Relaxed surfaces of Al3LiPd2 (P-3m1)

Miller indices refer to the conventional cell with roughly a = 4.3 Å, c = 5.2 Å. A slab's termination, or an adsorbate's site, needn't be the most stable one. Unless it was free, the lattice is the bulk crystal's, which may come from another functional.

A (01-12) slab (12 Al, 4 Li and 8 Pd atoms), relaxed in RPBE:
24
Lattice="4.3583 0 0 0 9.2607 0 0 0 20.9835" pbc="T T F"
Li 2.179 4.552 6.121
Al 0 0.042 7.184
Pd 2.179 1.576 7.249
Al 0 6.094 7.214
Al 0 3.11 7.265
Pd 2.179 7.719 7.324
Al 2.179 3.144 9.215
Al 2.179 6.02 9.187
Al 2.179 0.056 9.345
Li 0 7.628 9.439
Pd 0 4.616 9.506
Pd 0 1.561 9.63
Pd 2.179 7.669 11.354
Li 2.179 1.602 11.544
Pd 2.179 4.614 11.477
Al 0 9.174 11.639
Al 0 3.21 11.797
Al 0 6.086 11.769
Pd 0 1.511 13.659
Al 2.179 6.119 13.718
Pd 0 7.654 13.734
Al 2.179 3.136 13.77
Al 2.179 9.188 13.799
Li 0 4.678 14.863

A (01-12) slab with O added as an adsorbate (24 Al, 8 Li, 1 O and 16 Pd atoms), relaxed in RPBE with the first 24 atoms held:
49
Lattice="8.7166 0 0 0 9.2607 0 0 0 20.9835" pbc="T T F"
Li 2.179 4.552 4.871
Li 6.537 4.552 4.871
Al 0 0.042 5.934
Al 4.358 0.042 5.934
Pd 2.179 1.576 5.999
Pd 6.537 1.576 5.999
Al 0 3.11 6.015
Al 4.358 3.11 6.015
Al 0 6.094 5.964
Al 4.358 6.094 5.964
Pd 2.179 7.719 6.074
Pd 6.537 7.719 6.074
Al 2.179 6.02 7.937
Al 6.537 6.02 7.937
Al 2.179 3.144 7.965
Al 6.537 3.144 7.965
Al 2.179 0.056 8.095
Al 6.537 0.056 8.095
Li 0 7.628 8.189
Li 4.358 7.628 8.189
Pd 0 4.616 8.256
Pd 4.358 4.616 8.256
Pd 0 1.561 8.38
Pd 4.358 1.561 8.38
Pd 2.179 7.659 10.089
Pd 6.537 7.659 10.097
Pd 2.179 4.607 10.229
Pd 6.537 4.609 10.22
Li 2.179 1.584 10.303
Li 6.537 1.61 10.322
Al 0 9.171 10.358
Al 4.358 9.171 10.358
Al 4.371 3.209 10.54
Al 8.704 3.209 10.54
Al 4.374 6.08 10.516
Al 8.701 6.08 10.516
Pd 4.361 1.497 12.393
Pd 8.714 1.497 12.393
Al 2.179 6.166 12.446
Al 2.179 3.128 12.45
Al 6.537 3.205 12.549
Al 6.537 6.086 12.513
Pd 0.001 7.669 12.455
Pd 4.357 7.669 12.455
Al 6.537 9.155 12.541
Al 2.179 9.173 12.588
O 2.179 4.638 13.529
Li 0.197 4.732 13.755
Li 4.162 4.732 13.755

A (11-20) slab (12 Al, 4 Li and 8 Pd atoms), relaxed in RPBE:
24
Lattice="5.3644 0 0 0 7.5488 0 0 0 20.8174" pbc="T T F"
Li 2.682 0 6.168
Al 1.77 2.561 7.14
Al 3.595 4.988 7.14
Al 0 0 7.234
Pd 4.424 2.465 7.182
Pd 0.941 5.084 7.182
Al 3.528 1.182 9.142
Al 1.837 6.367 9.142
Al 0 3.774 9.213
Li 2.682 3.774 9.428
Pd 0.94 1.277 9.475
Pd 4.424 6.272 9.475
Pd 4.424 2.497 11.343
Pd 0.94 5.051 11.343
Li 2.682 0 11.39
Al 0 0 11.605
Al 1.837 2.593 11.676
Al 3.528 4.956 11.676
Pd 0.941 1.31 13.636
Al 0 3.774 13.583
Pd 4.424 6.239 13.636
Al 3.595 1.214 13.677
Al 1.77 6.335 13.677
Li 2.682 3.774 14.649

A (11-20) slab with O added as an adsorbate (24 Al, 8 Li, 1 O and 16 Pd atoms), relaxed in RPBE with the first 24 atoms held:
49
Lattice="5.3644 7.5488 0 -5.3644 7.5488 0 0 0 20.8174" pbc="T T F"
Li -2.682 7.549 4.918
Li 2.682 7.549 4.918
Pd -0.941 2.465 5.932
Al 1.77 2.561 5.89
Al -1.77 4.988 5.89
Pd 0.941 5.084 5.932
Pd -0.941 10.014 5.932
Al 1.77 10.109 5.89
Al -1.77 12.537 5.89
Pd 0.941 12.633 5.932
Al 0 0 5.984
Al 0 7.549 5.984
Al -3.528 6.367 7.892
Al 1.837 6.367 7.892
Al -1.837 8.731 7.892
Al 3.528 8.731 7.892
Al 0 3.774 7.963
Al 0 11.323 7.963
Li -2.682 3.774 8.178
Li 2.682 3.774 8.178
Pd -0.94 6.272 8.225
Pd 4.424 6.272 8.225
Pd -4.424 8.826 8.225
Pd 0.94 8.826 8.225
Pd -0.929 2.487 10.104
Pd 0.957 5.065 10.132
Li -2.698 7.544 10.144
Pd -0.955 10.065 10.119
Pd 0.943 12.605 10.065
Li 2.681 7.579 10.171
Al 5.348 7.542 10.333
Al 0 7.554 10.292
Al 1.807 2.601 10.381
Al -1.836 4.963 10.385
Al 1.83 10.146 10.391
Al -1.819 12.529 10.392
Pd -0.845 6.234 12.335
Pd -4.281 8.729 12.285
Pd 0.85 8.855 12.326
Al 0.119 11.396 12.328
Al -0.247 3.666 12.389
Al -3.541 6.201 12.44
Pd 4.409 6.288 12.367
Al -1.745 8.695 12.438
Al 1.792 6.436 12.488
Al 3.539 8.84 12.468
Li 2.68 3.801 12.98
O -1.303 2.692 13.497
Li 2.569 11.229 13.897

A (11-20) slab (24 Al, 8 Li and 16 Pd atoms), relaxed in RPBE with the first 24 atoms held:
48
Lattice="5.3644 7.5488 0 -5.3644 7.5488 0 0 0 20.8174" pbc="T T F"
Li -2.682 7.549 4.918
Li 2.682 7.549 4.918
Pd -0.941 2.465 5.932
Al 1.77 2.561 5.89
Al -1.77 4.988 5.89
Pd 0.941 5.084 5.932
Pd -0.941 10.014 5.932
Al 1.77 10.109 5.89
Al -1.77 12.537 5.89
Pd 0.941 12.633 5.932
Al 0 0 5.984
Al 0 7.549 5.984
Al -3.528 6.367 7.892
Al 1.837 6.367 7.892
Al -1.837 8.731 7.892
Al 3.528 8.731 7.892
Al 0 3.774 7.963
Al 0 11.323 7.963
Li -2.682 3.774 8.178
Li 2.682 3.774 8.178
Pd -0.94 6.272 8.225
Pd 4.424 6.272 8.225
Pd -4.424 8.826 8.225
Pd 0.94 8.826 8.225
Pd -0.94 2.499 10.082
Pd 0.935 5.051 10.1
Li -2.682 7.545 10.134
Li 2.682 7.553 10.133
Pd -0.935 10.047 10.098
Pd 0.94 12.6 10.083
Al -0.001 0 10.348
Al -0.001 7.549 10.345
Al 1.832 2.588 10.409
Al -1.836 4.955 10.415
Al 1.836 10.143 10.416
Al -1.831 12.51 10.408
Al -0.017 3.759 12.32
Al 0.016 11.343 12.322
Pd -0.933 6.231 12.379
Pd 4.417 6.249 12.378
Al -3.598 6.332 12.43
Al 1.764 6.35 12.424
Al -1.77 8.75 12.426
Al 3.592 8.77 12.429
Pd -4.421 8.851 12.377
Pd 0.927 8.871 12.378
Li -2.683 3.78 13.437
Li 2.681 3.776 13.373
